Relaxed structures from a DFT study of the aqueous equilibrium [Zr(C2O4)(OH)2(H2O)3] ⇌ [Zr(C2O4)(OH)3(H2O)]⁻ + H2O + H⁺; ligand, in any protonation state: oxalate

They can include metastable forms and fragments. Learned potentials proposed many of the starting structures.

A dissolved species (2 C, 6 H, 8 O and 1 Zr atoms, singlet), relaxed in B3LYP-D4 in a continuum of water:
17
pbc="F F F"
Zr -0.748 0.039 -0.276
O -0.706 -0.604 1.764
C 0.266 -0.28 2.556
O 0.37 -0.598 3.732
C 1.353 0.599 1.852
O 1.074 0.841 0.616
O 2.341 0.988 2.464
O -0.052 0.919 -2.233
O -2.023 -1.372 -0.802
O -1.921 1.605 -0.137
O 0.843 -1.493 -0.917
H 0.797 0.656 -2.626
H -0.171 1.866 -2.415
H -2.022 -2.339 -0.775
H -1.847 2.567 -0.2
H 1.781 -1.251 -0.986
H 0.665 -2.141 -1.617

A dissolved species (2 C, 8 H, 9 O and 1 Zr atoms, singlet), relaxed in B3LYP-D4 in a continuum of water:
20
pbc="F F F"
Zr -0.48 0.011 -0.299
O 1.704 0.229 -0.186
C 2.504 -0.681 -0.623
O 3.73 -0.644 -0.589
C 1.744 -1.896 -1.235
O 0.465 -1.769 -1.166
O 2.352 -2.847 -1.719
O 0.085 2.071 0.662
O -2.026 -1.291 -0.412
O -0.709 0.983 -2.008
O -0.056 -0.716 1.846
O -2.324 1.019 0.697
H -1.844 -2.176 -0.757
H -2.243 1.553 1.505
H -0.42 2.863 0.417
H -0.798 -0.901 2.445
H -0.279 1.794 -2.313
H 1.021 2.283 0.508
H 0.627 -0.279 2.38
H -3.052 0.394 0.846

A dissolved species (2 C, 6 H, 8 O and 1 Zr atoms, singlet), relaxed in B3LYP-D4 in a continuum of water:
17
pbc="F F F"
Zr -0.647 0.276 -0.323
O -1.048 -0.569 1.6
C -0.139 -0.616 2.521
O -0.28 -1.077 3.646
C 1.226 -0.006 2.058
O 1.189 0.433 0.846
O 2.19 0.026 2.814
O 0.503 1.149 -2.054
O 0.56 -1.548 -1.019
O -2.136 -0.705 -1.188
O -1.417 2.044 -0.098
H -1.511 2.996 -0.22
H 1.314 0.729 -2.387
H 1.529 -1.562 -0.95
H -2.292 -1.653 -1.304
H 0.634 2.11 -2.112
H 0.326 -2.027 -1.83

A dissolved species (2 C, 8 H, 9 O and 1 Zr atoms, singlet), relaxed in B3LYP-D4 in a continuum of water:
20
pbc="F F F"
Zr -0.44 0.015 -0.329
O 1.724 0.129 0.032
C 2.532 -0.786 -0.38
O 3.75 -0.796 -0.231
C 1.796 -1.939 -1.126
O 0.52 -1.77 -1.167
O 2.416 -2.884 -1.604
O 0.104 2.062 0.67
O -2.009 -1.24 -0.563
O -0.474 0.996 -2.047
O -0.285 -0.7 1.855
O -2.339 1.117 0.459
H -1.831 -2.135 -0.888
H -2.315 1.61 1.295
H -0.336 2.868 0.354
H 0.36 -0.288 2.453
H -0.036 1.825 -2.287
H 1.06 2.233 0.618
H -1.095 -0.835 2.372
H -3.102 0.517 0.513

A dissolved species (2 C, 6 H, 8 O and 1 Zr atoms, singlet), relaxed in B3LYP-D4 in a continuum of water:
17
pbc="F F F"
Zr -0.347 -0.051 -0.196
O 1.284 -1.124 0.69
C 2.262 -0.503 1.268
O 3.232 -1.023 1.8
C 2.088 1.049 1.226
O 2.916 1.799 1.723
O 0.999 1.405 0.622
O -1.052 -2.154 -0.711
O 0.065 -0.028 -2.134
O -1.803 -0.192 1.141
O -1.517 1.82 -0.764
H -0.543 -2.667 -1.36
H -1.285 -2.764 0.009
H -0.494 -0.063 -2.923
H -2.761 -0.303 1.056
H -1.919 2.347 -0.054
H -1.125 2.45 -1.392

A dissolved species (2 C, 10 H, 10 O and 1 Zr atoms, singlet), relaxed in B3LYP-D4 in a continuum of water:
23
pbc="F F F"
Zr -0.444 0.186 0.169
O 1.274 1.101 -0.962
C 1.713 0.564 -2.04
O 2.631 0.991 -2.742
C 0.959 -0.746 -2.425
O 1.273 -1.381 -3.431
O 0.022 -1.056 -1.601
O 1.537 -0.683 1.042
O -1.454 1.731 -0.645
O 0.498 1.993 1.36
O -2.533 -0.602 -0.568
O -0.773 -2.144 0.68
O -1.281 0.056 2.029
H 0.869 1.764 2.228
H -1.346 0.853 2.574
H -3.241 0.059 -0.508
H -0.743 -2.332 1.632
H 2.306 -0.091 1.032
H -1.002 2.578 -0.765
H 1.494 -1.058 1.937
H -0.146 -2.756 0.26
H -2.85 -1.394 -0.104
H 1.236 2.368 0.848

A dissolved species (2 C, 6 H, 8 O and 1 Zr atoms, singlet), relaxed in B3LYP-D4 in a continuum of water:
17
pbc="F F F"
Zr -0.139 1.146 0.424
O -0.151 0.119 -1.539
C 0.459 -0.976 -1.768
O 0.523 -1.622 -2.808
C 1.203 -1.505 -0.513
O 1.144 -0.866 0.532
O 1.867 -2.617 -0.618
O -1.833 -0.457 0.643
O -0.091 1.057 2.406
O -1.513 2.518 0.002
O 1.499 2.186 0
H -2.434 -0.384 1.402
H 0.178 0.344 3.001
H -2.476 2.455 0.065
H 2.365 2.241 0.428
H -2.387 -0.672 -0.125
H 1.786 -2.968 -1.532

A dissolved species with 12 outer waters (2 C, 32 H, 21 O and 1 Zr atoms, singlet), relaxed in B3LYP-D4 in a continuum of water:
56
pbc="F F F"
Zr -0.306 -1.073 -0.287
O 1.812 -1.26 0.184
C 2.485 -2.321 -0.076
O 3.667 -2.51 0.215
C 1.642 -3.402 -0.811
O 0.412 -3.05 -0.943
O 2.145 -4.455 -1.191
O 0.575 1.056 0.13
O -1.993 -2.237 -0.279
O -0.306 -0.435 -2.195
O -0.358 -1.145 1.957
O -2.052 0.453 0.067
H -1.856 -3.183 -0.425
H -2.246 0.552 1.035
H 0.034 1.783 -0.258
H 0.442 -0.901 2.518
H 0.123 0.398 -2.502
H 1.469 1.144 -0.303
H -1.158 -0.764 2.388
H -2.895 0.108 -0.319
O 1.686 -0.436 3.473
H 2.575 -0.657 3.1
H 1.62 0.534 3.339
O -4.161 -0.907 -1.038
H -3.471 -1.59 -0.817
H -3.885 -0.58 -1.926
O -5.069 -0.608 1.626
H -4.875 -0.611 0.663
H -5.796 0.024 1.735
O -2.82 -0.055 -3.325
H -2.881 0.903 -3.462
H -1.925 -0.193 -2.928
O -2.676 0.165 2.673
H -3.596 -0.112 2.423
H -2.766 0.875 3.325
O 4.04 1.878 1.401
H 4.688 2.571 1.601
H 3.209 2.133 1.871
O -1.172 2.809 -1.101
H -1.772 2.112 -0.757
H -1.42 3.627 -0.646
O 0.819 2.003 -2.964
H 1.62 1.978 -2.407
H 0.155 2.465 -2.413
O 2.969 1.418 -1.07
H 3.475 1.643 -0.25
H 3.31 0.553 -1.346
O 0.213 -2.269 -4.183
H 0.023 -1.617 -3.466
H -0.052 -1.818 -4.997
O 4.225 -0.769 2.374
H 4.112 -1.346 1.587
H 4.271 0.143 2.013
O 1.539 2.158 2.501
H 1.055 1.84 1.705
H 1.098 2.974 2.781

A dissolved species with 12 outer waters (2 C, 32 H, 21 O and 1 Zr atoms, singlet), relaxed in B3LYP-D4 in a continuum of water:
56
pbc="F F F"
Zr -0.809 -1.092 -0.746
O 1.247 -1.377 -0.104
C 1.956 -2.376 -0.474
O 3.119 -2.597 -0.13
C 1.191 -3.334 -1.431
O -0.018 -2.964 -1.63
O 1.736 -4.329 -1.913
O -0.065 1.037 -0.184
O -2.447 -2.338 -0.673
O -0.536 -0.379 -2.614
O -0.928 -1.125 1.498
O -2.633 0.285 -0.732
H -2.266 -3.288 -0.717
H -2.671 1.272 -0.668
H -0.277 1.654 -0.941
H -0.134 -0.848 2.047
H -0.779 0.549 -2.787
H 0.915 1.126 -0.038
H -1.73 -0.761 1.952
H -3.444 -0.067 -0.3
O -3.146 0.004 2.59
H -3.4 -0.253 3.489
H -3.803 -0.415 1.986
O 4.348 -5.28 -1.631
H 3.445 -4.895 -1.689
H 4.326 -6.04 -2.231
O 2.195 0.609 -2.695
H 1.308 0.189 -2.661
H 2.411 0.8 -1.758
O -1.514 2.202 1.872
H -2.135 1.506 2.179
H -0.964 1.745 1.192
O 2.602 1.355 0.012
H 2.932 2.242 0.217
H 3.045 0.739 0.647
O 1.569 3.184 -3.491
H 2.175 3.781 -3.026
H 1.868 2.272 -3.243
O -0.789 2.471 -2.304
H -1.437 3.09 -1.927
H -0.04 2.974 -2.701
O 1.117 -0.432 3.038
H 1.996 -0.475 2.601
H 0.991 0.513 3.294
O 0.578 2.206 3.659
H 0.267 2.331 4.568
H -0.23 2.286 3.093
O -4.492 -1.241 0.57
H -5.373 -1.446 0.224
H -3.845 -1.859 0.125
O -2.828 3.008 -0.429
H -3.741 3.317 -0.325
H -2.46 2.949 0.483
O 3.584 -0.566 1.682
H 4.459 -0.574 2.098
H 3.553 -1.346 1.075

A dissolved species with 12 outer waters (2 C, 34 H, 22 O and 1 Zr atoms, singlet), relaxed in B3LYP-D4 in a continuum of water:
59
pbc="F F F"
Zr -0.282 0.192 -0.599
O 1.47 0.925 -1.841
C 1.907 0.243 -2.828
O 2.932 0.492 -3.474
C 1.011 -0.979 -3.174
O 1.259 -1.692 -4.145
O 0.032 -1.123 -2.357
O 1.705 -0.579 0.368
O -1.209 1.775 -1.516
O 0.701 2.071 0.399
O -2.403 -0.489 -1.184
O -0.553 -2.051 0.012
O -1.129 0.212 1.312
H 0.202 2.489 1.138
H -1.238 1.078 1.744
H -3.133 0.108 -0.872
H -0.728 -2.292 0.932
H 2.406 0.119 0.467
H -0.605 2.49 -1.79
H 1.514 -0.901 1.284
H -0.034 -2.795 -0.399
H -2.69 -1.384 -0.877
H 1.657 2.038 0.626
O 3.078 -2.455 -1.177
H 3.845 -2.755 -0.667
H 2.644 -1.777 -0.61
O -2.867 3.189 0.019
H -2.246 2.703 -0.601
H -3.107 4.013 -0.43
O 0.852 -4.024 -1.131
H 1.737 -3.582 -1.171
H 0.973 -4.787 -0.546
O 0.992 3.608 -2.407
H 1.201 4.178 -1.653
H 1.376 2.738 -2.17
O 3.369 1.52 0.588
H 3.839 1.745 -0.259
H 4.014 1.617 1.304
O -3.639 -2.717 -0.147
H -3.435 -2.373 0.764
H -3.152 -3.551 -0.213
O -2.993 -1.55 2.218
H -2.412 -2.18 2.699
H -2.359 -0.864 1.878
O 0.64 -1.116 2.831
H 0.989 -0.583 3.562
H -0.061 -0.555 2.391
O 4.471 2.117 -1.815
H 5.398 1.857 -1.929
H 3.968 1.571 -2.466
O -1.182 2.957 2.136
H -1.215 3.604 2.855
H -1.857 3.23 1.467
O -4.468 0.983 -0.197
H -4.635 0.611 0.682
H -4.025 1.85 -0.031
O -1.048 -3.226 3.376
H -0.363 -2.52 3.303
H -1.117 -3.421 4.322

A dissolved species with 12 outer waters (2 C, 34 H, 22 O and 1 Zr atoms, singlet), relaxed in B3LYP-D4 in a continuum of water:
59
pbc="F F F"
Zr 0.118 0.468 -0.324
O 1.683 1.381 -1.694
C 1.962 0.857 -2.833
O 2.78 1.284 -3.647
C 1.139 -0.428 -3.116
O 1.339 -1.1 -4.134
O 0.282 -0.692 -2.208
O 2.099 -0.424 0.346
O -0.904 2.152 -0.995
O 1.175 2.159 0.882
O -2.036 -0.174 -0.924
O -0.225 -1.786 0.08
O -0.647 0.364 1.619
H 0.565 2.695 1.444
H -0.725 1.208 2.098
H -2.801 0.154 -0.368
H -0.431 -2.166 0.96
H 2.923 0.137 0.344
H -0.336 2.937 -1.031
H 2.009 -0.791 1.257
H 0.351 -2.458 -0.384
H -2.036 -1.14 -0.813
H 1.81 2.769 0.448
O 1.212 -1.145 2.884
H 0.512 -0.516 2.559
H 1.599 -0.733 3.672
O -0.269 -5.233 0.852
H -1.112 -5.599 0.545
H -0.517 -4.485 1.441
O -4.055 0.607 0.641
H -3.75 0.098 1.423
H -3.736 1.529 0.779
O -1.441 1.922 -3.688
H -1.292 1.998 -2.713
H -2.086 2.614 -3.892
O 3.16 3.322 -0.601
H 3.342 4.176 -1.02
H 2.691 2.764 -1.267
O -2.809 3.075 0.648
H -3.249 3.848 0.265
H -2.153 2.759 -0.038
O -2.715 -0.993 2.56
H -2.852 -0.688 3.47
H -1.925 -0.473 2.223
O 0.543 -3.738 -3.719
H -0.41 -3.817 -3.879
H 0.756 -2.798 -3.927
O -0.796 -3.054 2.541
H -0.045 -2.537 2.904
H -1.58 -2.472 2.658
O 1.187 -3.753 -1.011
H 0.681 -4.42 -0.493
H 0.908 -3.845 -1.952
O -0.787 3.121 2.46
H -1.592 3.293 1.913
H -0.792 3.764 3.184
O 4.379 1.003 0.315
H 4.134 1.919 0.057
H 4.765 1.082 1.2

A dissolved species (2 C, 5 H, 8 O and 1 Zr atoms, charge -1, singlet), relaxed in B3LYP-D4 in a continuum of water:
16
pbc="F F F"
Zr -0.57 -0.328 -0.748
O 0.344 1.591 -0.147
C 1.485 1.626 0.444
O 2.081 2.636 0.814
C 2.105 0.206 0.674
O 1.366 -0.749 0.237
O 3.199 0.084 1.223
O -1.138 -0.314 1.558
O -2.416 0.45 -0.894
O 0.071 -0.109 -2.638
O -0.885 -2.307 -0.791
H -2.03 -0.618 1.791
H -0.533 -0.781 2.156
H -2.952 0.914 -0.237
H 0.272 0.734 -3.068
H -0.4 -3.033 -0.376

A dissolved species (2 C, 7 H, 9 O and 1 Zr atoms, charge -1, singlet), relaxed in B3LYP-D4 in a continuum of water:
19
pbc="F F F"
Zr -0.187 -1.272 -0.298
O 0.412 0.479 -1.355
C 0.747 1.702 -1.559
O 1.194 2.125 -2.626
C 0.558 2.711 -0.363
O 0.625 3.92 -0.634
O 0.35 2.211 0.788
O -0.66 -2.429 1.27
O 1.263 -0.241 1.198
O -1.624 0.337 0.667
O -1.71 -1.737 -1.514
O 1.249 -2.402 -1.117
H -2.017 0.105 1.523
H -2.597 -1.353 -1.543
H -0.424 -2.337 2.202
H 1.661 -3.194 -0.745
H 1.048 0.735 1.161
H 1.187 -0.509 2.127
H -1.077 1.147 0.82

A dissolved species (2 C, 3 H, 7 O and 1 Zr atoms, charge -1, singlet), relaxed in B3LYP-D4 in a continuum of water:
13
pbc="F F F"
Zr -0.057 0.394 0.789
O 1.538 -0.334 -0.508
C 1.284 -0.885 -1.645
O 2.109 -1.319 -2.443
C -0.248 -0.964 -1.946
O -0.973 -0.46 -1.005
O -0.661 -1.465 -2.987
O 0.57 -0.726 2.315
O -1.925 0.792 1.326
O 0.769 2.21 0.844
H 0.057 -0.916 3.114
H -2.804 0.674 0.942
H 0.341 2.999 1.205

A dissolved species (2 C, 5 H, 8 O and 1 Zr atoms, charge -1, singlet), relaxed in B3LYP-D4 in a continuum of water:
16
pbc="F F F"
Zr 0.93 -0.066 -0.344
O -1.056 0.404 -1.183
C -1.942 1.023 -0.489
O -3.073 1.332 -0.863
C -1.456 1.383 0.956
O -0.256 0.992 1.201
O -2.196 1.985 1.732
O -0.347 -1.823 0.623
O 1.323 -1.515 -1.678
O 2.342 -0.327 1.057
O 1.755 1.506 -1.281
H 0.088 -2.689 0.688
H -0.724 -1.65 1.5
H 0.872 -2.356 -1.832
H 2.334 -0.114 2
H 1.405 1.915 -2.086

A dissolved species (2 C, 5 H, 8 O and 1 Zr atoms, charge -1, singlet), relaxed in B3LYP-D4 in a continuum of water:
16
pbc="F F F"
Zr 0.517 0.739 0.432
O 0.842 -0.515 -1.365
C 0.432 -1.731 -1.405
O 0.571 -2.515 -2.343
C -0.3 -2.18 -0.095
O -0.361 -1.255 0.795
O -0.749 -3.32 0.011
O 2.307 0.338 1.24
O 0.989 2.381 -0.615
O -1.59 0.941 -0.67
O -0.428 1.452 2.052
H 2.48 -0.161 2.05
H 0.869 2.608 -1.546
H -2.223 0.222 -0.511
H -2.077 1.761 -0.486
H -1.279 1.236 2.455

A dissolved species (2 C, 7 H, 9 O and 1 Zr atoms, charge -1, singlet), relaxed in B3LYP-D4 in a continuum of water:
19
pbc="F F F"
Zr -0.531 -0.057 -0.101
O -1.06 1.608 1.254
C -0.195 2.215 1.985
O -0.427 3.144 2.758
C 1.252 1.659 1.813
O 1.316 0.694 0.976
O 2.193 2.144 2.446
O 1.426 -1.338 -0.717
O 0.082 1.012 -1.724
O -0.613 -1.583 1.241
O -2.544 0.216 -0.387
O -1.117 -1.751 -1.678
H 1.646 -1.297 -1.662
H 0.067 -2.245 1.425
H -2.965 -0.415 -0.988
H 0.941 0.964 -2.163
H -1.039 -1.474 -2.606
H -0.608 -2.576 -1.611
H 2.176 -0.921 -0.26

A dissolved species (2 C, 3 H, 7 O and 1 Zr atoms, charge -1, singlet), relaxed in B3LYP-D4 in a continuum of water:
13
pbc="F F F"
Zr 0.592 0.543 0.025
O -3.339 -1.074 0.071
C -2.133 -0.853 0.051
O -1.575 0.311 0.07
C -1.099 -2.026 -0.004
O 0.119 -1.613 -0.016
O -1.475 -3.195 -0.031
O 1.789 0.351 1.596
O 0.139 2.506 0.127
O 1.593 0.438 -1.681
H 2.754 0.275 1.579
H 0.78 3.155 0.454
H 1.855 1.182 -2.242

A dissolved species (2 C, 5 H, 8 O and 1 Zr atoms, charge -1, singlet), relaxed in B3LYP-D4 in a continuum of water:
16
pbc="F F F"
Zr 0.706 -0.655 -0.27
O 0.709 1.471 0.364
C -0.264 2.251 0.057
O -0.361 3.443 0.345
C -1.391 1.539 -0.766
O -1.147 0.297 -0.992
O -2.386 2.161 -1.132
O 2.243 -0.97 0.977
O 1.711 -0.391 -1.982
O -0.648 -0.751 1.691
O -0.019 -2.5 -0.613
H -0.644 -1.599 2.165
H -0.815 -2.925 -0.267
H 2.555 -0.461 1.737
H 1.337 -0.379 -2.874
H -1.585 -0.531 1.561

A dissolved species with 12 outer waters (2 C, 29 H, 20 O and 1 Zr atoms, charge -1, singlet), relaxed in B3LYP-D4 in a continuum of water:
52
pbc="F F F"
Zr 0.193 -1.022 -0.306
O 0.298 0.852 0.92
C 1.34 1.116 1.62
O 1.498 2.111 2.328
C 2.454 0.028 1.499
O 2.152 -0.931 0.706
O 3.504 0.142 2.136
O -0.437 -1.882 1.767
O -1.828 -0.757 -0.552
O 0.679 -0.148 -2.003
O 0.536 -2.959 -0.823
H -1.373 -1.658 1.998
H -0.359 -2.87 1.783
H -2.411 -0.868 0.229
H 0.333 0.628 -2.513
H 0.612 -3.231 -1.75
O -0.908 0.197 -5.625
H -0.716 -0.627 -5.108
H -1.839 0.12 -5.885
O -0.271 -1.927 -4.006
H 0.181 -1.374 -3.33
H -1.133 -2.138 -3.576
O 3.709 3.004 3.697
H 4.361 2.294 3.79
H 2.962 2.591 3.201
O 4.735 5.045 2.133
H 4.38 4.324 2.707
H 4.985 5.749 2.75
O 0.049 -4.525 1.302
H -0.743 -5.068 1.171
H 0.24 -4.123 0.413
O -2.605 1.547 -1.671
H -2.369 0.651 -1.297
H -3.531 1.486 -1.947
O -2.649 -2.331 -2.62
H -3.384 -1.874 -3.055
H -2.408 -1.754 -1.848
O -2.996 -1.03 1.988
H -3.757 -1.552 2.281
H -3.151 -0.1 2.305
O -3.334 1.56 2.663
H -2.777 2.021 1.979
H -2.94 1.803 3.514
O -1.78 2.689 0.739
H -2.172 2.413 -0.12
H -0.994 2.104 0.827
O -0.488 1.865 -3.428
H -0.69 1.353 -4.246
H -1.314 1.824 -2.892
O 5.348 -1.922 1.836
H 6.107 -1.661 2.377
H 4.7 -1.187 1.944

A dissolved species with 12 outer waters (2 C, 29 H, 20 O and 1 Zr atoms, charge -1, singlet), relaxed in B3LYP-D4 in a continuum of water:
52
pbc="F F F"
Zr -0.397 0.024 -0.417
O -0.168 2.197 0.03
C 0.966 2.678 0.356
O 1.172 3.817 0.792
C 2.145 1.668 0.184
O 1.751 0.491 -0.162
O 3.309 2.013 0.38
O -0.211 -0.095 1.844
O -2.38 0.314 -0.217
O -0.229 0.418 -2.425
O -0.178 -1.971 -0.543
H -1.025 0.026 2.407
H 0.313 -0.857 2.217
H -2.724 1.073 0.307
H -1.083 0.507 -2.894
H 0.57 -2.441 -0.975
O -1.099 -3.414 1.486
H -0.764 -2.947 0.666
H -1.211 -4.342 1.233
O 5.251 -0.065 0.29
H 4.662 -0.842 0.377
H 4.619 0.686 0.294
O 1.781 -0.995 -3.579
H 1.008 -0.486 -3.216
H 1.519 -1.252 -4.475
O -3.115 2.396 1.515
H -4.009 2.77 1.534
H -2.502 3.173 1.56
O 2.079 -3.015 -1.793
H 2.024 -2.345 -2.525
H 2.106 -3.884 -2.218
O 3.027 -1.866 0.573
H 2.606 -1.006 0.35
H 2.819 -2.416 -0.214
O -3.385 -1.734 1.434
H -2.655 -2.389 1.494
H -3.075 -1.09 0.757
O -3.1 0.675 -2.897
H -3.53 -0.131 -3.218
H -2.979 0.528 -1.929
O 1.187 -2.252 2.653
H 1.862 -2.238 1.934
H 0.484 -2.858 2.335
O -2.502 0.253 3.194
H -2.937 -0.488 2.712
H -2.783 1.057 2.699
O -1.428 4.578 1.639
H -1.337 4.94 2.533
H -0.508 4.376 1.349
O 1.322 2.622 -2.994
H 0.767 1.83 -2.788
H 1.96 2.306 -3.65
